Relaxed structures: I-42d CuAlTe2(001) on C2/m Ga2O3(100)

1 cell of CuAlTe2(001) on 2 of Ga2O3(100), with [100] along [001]; the film is strained by +1.0% and −3.5% in the plane and +1.7% along its normal. The learned potential PET-MAD placed the film on the substrate, for up to three pairs of terminations. DFT then relaxed up to 6 Å on each side of the interface, with the rest of the substrate held and the rest of the film rigid, and the same atoms of each slab alone.

The interface (7 Al, 7 Cu, 32 Ga, 48 O and 14 Te atoms), relaxed in r2SCAN+rVV10:
108
Lattice="0 5.807 0 -6.0793 0 0 0 0 60.48" pbc="T T F"
O -4.562 1.219 6.826
O -1.522 1.219 6.826
O -4.56 4.522 6.845
O -1.52 4.522 6.845
Ga -3.042 5.777 7.103
Ga -0.002 5.777 7.103
Ga -4.56 2.866 7.704
Ga -1.52 2.866 7.704
O -3.04 2.854 8.766
O 0 2.854 8.766
O -3.04 5.8 8.994
O 0 5.8 8.994
Ga -4.559 5.769 10.008
Ga -1.52 5.769 10.008
Ga -3.042 2.958 10.714
Ga -0.002 2.958 10.714
O -4.561 4.153 10.849
O -1.522 4.153 10.849
O -4.561 1.573 10.919
O -1.521 1.573 10.919
O -3.04 2.749 12.738
O 0 2.749 12.738
O -3.04 0.141 12.826
O 0 0.141 12.826
Ga -4.559 1.353 12.906
Ga -1.52 1.353 12.906
Ga -3.04 4.341 13.714
Ga 0 4.341 13.714
O -4.559 1.485 14.836
O -1.52 1.485 14.836
O -4.559 4.299 14.753
O -1.52 4.299 14.753
Ga -3.04 1.442 15.875
Ga 0 1.442 15.875
Ga -4.559 4.431 16.683
Ga -1.52 4.431 16.683
O -3.04 5.643 16.763
O 0 5.643 16.763
O -3.04 3.035 16.851
O 0 3.035 16.851
O -4.559 4.206 18.679
O -1.52 4.206 18.679
O -4.559 1.599 18.767
O -1.52 1.599 18.767
Ga -3.04 2.811 18.847
Ga 0 2.811 18.847
Ga -4.559 5.799 19.655
Ga -1.52 5.799 19.655
O -3.04 5.756 20.694
O 0 5.756 20.694
O -3.04 2.943 20.778
O 0 2.943 20.778
Ga -4.559 2.9 21.816
Ga -1.52 2.9 21.816
Ga -3.04 0.081 22.624
Ga 0 0.081 22.624
O -4.559 1.293 22.704
O -1.52 1.293 22.704
O -4.559 4.492 22.792
O -1.52 4.492 22.792
O -6.077 5.666 24.613
O -3.041 5.666 24.614
O -6.077 3.084 24.686
O -3.041 3.084 24.688
Ga -4.559 4.282 24.807
Ga -1.519 4.28 24.806
Ga -6.075 1.469 25.532
Ga -3.044 1.47 25.534
O -1.519 1.434 26.54
O -4.56 1.435 26.556
O -1.52 4.386 26.749
O -4.561 4.386 26.755
Ga -3.039 4.375 27.808
Ga -0.003 4.369 27.812
Ga -1.519 1.457 28.429
Ga -4.566 1.448 28.459
O -3.035 0.205 28.699
O -0.008 0.201 28.698
O -3.035 2.717 28.659
O -0.007 2.718 28.671
Te -4.185 2.38 31.684
Cu -5.611 2.946 33.635
Al -3.59 1.167 33.74
Te -1.532 2.179 35.027
Te -4.656 4.964 35.029
Cu -3.113 3.558 36.542
Al -0.099 0.627 36.582
Te -4.61 2.106 38.085
Te -1.671 5.009 38.086
Cu -3.14 0.654 39.601
Al -0.1 3.558 39.609
Te -1.62 2.041 41.125
Te -4.66 5.075 41.125
Al -3.14 3.558 42.642
Cu -0.101 0.654 42.65
Te -4.71 2.106 44.165
Te -1.57 5.009 44.165
Al -3.14 0.654 45.689
Cu -0.1 3.558 45.681
Te -1.62 2.172 47.205
Te -4.66 4.944 47.205
Al -0.063 0.658 48.704
Cu -3.19 3.523 48.76
Te -1.72 5.099 50.191
Te -4.648 2.079 50.323
Al -0.637 3.131 51.533
Cu -2.493 1.257 51.636
Te -1.718 2.477 53.635

The strained slab of I-42d CuAlTe2(001) alone (7 Al, 7 Cu and 14 Te atoms), relaxed in r2SCAN+rVV10:
28
Lattice="0 5.807 0 -6.0793 0 0 0 0 35.84" pbc="T T F"
Te -4.327 2.185 6.927
Cu -5.562 2.982 8.923
Al -3.578 1.169 9.021
Te -1.518 2.193 10.291
Te -4.636 4.968 10.326
Cu -3.101 3.543 11.825
Al -0.103 0.631 11.856
Te -4.609 2.104 13.364
Te -1.67 5.008 13.364
Cu -3.139 0.653 14.879
Al -0.1 3.557 14.887
Te -1.62 2.04 16.403
Te -4.66 5.074 16.403
Cu -0.1 0.653 17.928
Al -3.14 3.557 17.92
Te -4.71 2.104 19.443
Te -1.569 5.008 19.443
Al -3.139 0.653 20.967
Cu -0.1 3.557 20.959
Te -1.62 2.171 22.483
Te -4.659 4.943 22.483
Al -0.063 0.657 23.982
Cu -3.189 3.522 24.038
Te -1.719 5.098 25.469
Te -4.647 2.078 25.601
Al -0.636 3.129 26.811
Cu -2.492 1.256 26.914
Te -1.718 2.476 28.913
